Relaxed surfaces of B2S3 (R3)

Miller indices refer to the conventional cell with roughly a = 18.5 Å, c = 13.8 Å. A slab's termination, or an adsorbate's site, needn't be the most stable one. Unless it was free, the lattice is the bulk crystal's, which may come from another functional.

A (11-20) slab (20 B and 30 S atoms), relaxed in r2SCAN with the first 25 atoms held:
50
Lattice="11.498 0 0 5.4575 12.5884 0 0 0 31.4249" pbc="T T F"
S 7.956 1.285 11.343
B 8.153 4.869 11.51
S 8.509 6.652 11.713
B 7.827 2.26 12.85
S 7.875 4.047 13.089
S 7.834 1.234 14.373
S 4.99 2.467 14.815
B 6.597 1.956 15.489
B 4.343 3.77 15.936
S 2.579 3.616 16.251
S 5.499 5.077 16.393
S 9.312 3.423 16.984
B 13.478 5.083 17.119
B 4.622 6.4 17.245
S 6.763 1.698 17.279
S 11.666 5.283 17.278
S 5.665 7.885 17.476
B 8.537 1.952 17.681
B 10.944 3.659 17.711
S 2.882 6.524 17.714
S 9.167 0.76 18.873
S 11.841 2.64 18.902
S 5.285 10.467 18.987
B 5.206 8.669 19.064
B 10.817 1.252 19.42
S 9.909 10.411 7.054
S 7.018 9.63 7.448
S 12.796 9.125 7.505
B 11.662 10.504 7.726
S 4.146 8.207 7.821
B 14.528 9.638 7.862
B 8.746 9.454 8.06
S 15.165 11.299 8.185
B 5.926 8.498 8.322
S 12.012 12.184 8.285
B 13.797 12.454 8.344
S 8.869 1.635 8.38
S 9.361 8.536 9.489
S 6.329 7.312 9.626
B 8.303 2.371 9.938
S 8.305 4.177 9.851
B 8.047 7.506 10.152
S 4.888 7.585 20.469
B 5.175 11.162 20.649
S 11.541 0.36 20.847
B 4.76 8.571 21.975
S 4.935 10.342 22.239
S 4.424 7.483 23.416
B 4.397 8.599 24.773
S 4.354 9.53 26.085
